Relaxed crystal structures

NaCo3O6·2H2O (C2/m), relaxed in r2SCAN+U:
{"group": "C2/m", "cell": {"a": 4.945, "b": 8.331, "c": 7.272, "beta": 108.38}, "sites": [["Co", "2a", 0, 0, 0], ["Co", "4g", 0, 0.3323, 0], ["O", "4i", 0.4001, 0, 0.1414], ["O", "8j", 0.893, 0.1676, 0.1363], ["Na", "2c", 0, 0, 0.5], ["O", "4h", 0, 0.3189, 0.5], ["H", "8j", 0.9591, 0.3837, 0.3843]]}

NaCo2(SeO4)2(OH)2 (P-1), relaxed in r2SCAN+U:
{"group": "P-1", "cell": {"a": 5.409, "b": 5.525, "c": 7.605, "alpha": 110.53, "beta": 111.85, "gamma": 69.2}, "sites": [["Na", "1a", 0, 0, 0], ["Co", "1g", 0, 0.5, 0.5], ["Co", "1f", 0.5, 0, 0.5], ["Se", "2i", 0.4137, 0.4173, 0.2061], ["O", "2i", 0.8451, 0.8089, 0.4216], ["O", "2i", 0.3192, 0.319, 0.3505], ["O", "2i", 0.758, 0.3176, 0.2571], ["O", "2i", 0.305, 0.7458, 0.2464], ["O", "2i", 0.2798, 0.2677, 0.983], ["H", "2i", 0.8176, 0.7766, 0.282]]}

Co3(SeO4)(OH)5 (Cm), relaxed in r2SCAN+U:
{"group": "Cm", "cell": {"a": 5.364, "b": 9.314, "c": 6.916, "beta": 92.85}, "sites": [["Co", "2a", 0, 0, 0], ["Co", "4b", 0.0062, 0.3312, -0.0075], ["Se", "2a", 0.3373, 0, 0.4075], ["O", "2a", 0.3212, 0, 0.1542], ["O", "4b", 0.8547, 0.1556, 0.1362], ["O", "2a", 0.6874, 0, 0.8569], ["O", "4b", 0.1516, 0.1515, 0.8605], ["O", "2a", 0.6353, 0, 0.4649], ["O", "4b", 0.194, 0.1453, 0.4723], ["H", "4b", 0.8688, 0.1506, 0.2767], ["H", "2a", 0.6922, 0, 0.7148], ["H", "4b", 0.1449, 0.1456, 0.7181]]}

Co3O(SeO4)(OH)4 (P1), relaxed in r2SCAN+U:
{"group": "P1", "cell": {"a": 5.172, "b": 5.194, "c": 6.877, "alpha": 91.55, "beta": 87.23, "gamma": 119.65}, "sites": [["Co", "1a", 0, 0, 0], ["Co", "1a", 0.3554, 0.6732, -0.0193], ["Co", "1a", 0.6837, 0.3564, -0.0185], ["Se", "1a", 0.3597, 0.0084, 0.3988], ["O", "1a", 0.3653, 0.0107, 0.1386], ["O", "1a", 0.0086, 0.3704, 0.1216], ["O", "1a", 0.6494, 0.654, 0.115], ["O", "1a", 0.6711, 0.0129, 0.8439], ["O", "1a", 0.0254, 0.6605, 0.8413], ["O", "1a", 0.3675, 0.3541, 0.8441], ["O", "1a", 0.6749, 0.0437, 0.4591], ["O", "1a", 0.3153, 0.2854, 0.4677], ["O", "1a", 0.0738, 0.6877, 0.4553], ["H", "1a", 0.0096, 0.4053, 0.2628], ["H", "1a", 0.6774, 0.0157, 0.6994], ["H", "1a", 0.0303, 0.6511, 0.6967], ["H", "1a", 0.3691, 0.3503, 0.6984]]}
